Crystal record: Ta3IrGa5 (P-62m)

This crystal was derived from Zr3IrGa5 (P-62m; itself a constructed crystal) by replacing Zr by Ta.

We optimised the atoms and lattice with plane-wave r2SCAN in our DFT code, keeping the symmetry. For comparison we relaxed it with the hybrid HSE06 (our DFT code), PBEsol (our DFT code) and the machine-learned potential PET-OMat-S.

Computing times, on virtual CPUs of a shared AMD EPYC server
Method | k-points | One run
r2SCAN (our DFT code) | 6×6×8 | 66 s on 1 CPU
PBEsol (our DFT code) | 6×6×8 | 38 s on 1 CPU
r2SCAN+SOC (our DFT code) | 6×6×8 | 2.6 min on 1 CPU
HSE06 (our DFT code) | 6×6×8 | 45 s on 8 CPUs
PET-OMat-S | n/a | under 1 s on 1 CPU
One run is the wall time to compute the 9-atom cell from scratch, at fixed geometry with those k-points, plus any analysis of its bands, orbitals and charges, which differs between methods.

HSE06 tends to make a metal's bands too wide and its moments too large, so a GGA is often nearer to measurement. The density of states is a broadened average over interpolated bands, and can be 20% or more from the value at the Fermi level itself.

The crystal is hexagonal (P-62m). Its primitive cell in POSCAR format:
Ta3IrGa5
1.0
6.5484 0 0
-3.2742 5.671 0
0 0 3.8132
Ga Ta Ir
5 3 1
Direct
0.3333 0.6667 0.5
0.6667 0.3333 0.5
0.7443 0 0.5
0.2557 0.2557 0.5
0 0.7443 0.5
0.4106 0 0
0.5894 0.5894 0
0 0.4106 0
0 0 0

Property | r2SCAN | HSE06 | PBEsol | PET-OMat-S
Formation energy (eV/atom) | −0.188 | −0.230 | −0.184 | −0.123
Volume per atom (Å³) | 15.73 | 15.78 | 15.56 | 16.23
Bulk modulus (GPa) | n/a | n/a | 180 | 156
Density of states at E_F (states/eV per atom) | 0.62 | 0.49 | 0.68 | n/a
Highest phonon at Γ (cm⁻¹) | n/a | n/a | 263 | 250

It has no band gap in r2SCAN, and the states at the Fermi level are mainly Ta d. It has none in HSE06 either.

At 0 K, PBEsol in the program VASP finds no imaginary vibration at the zone centre.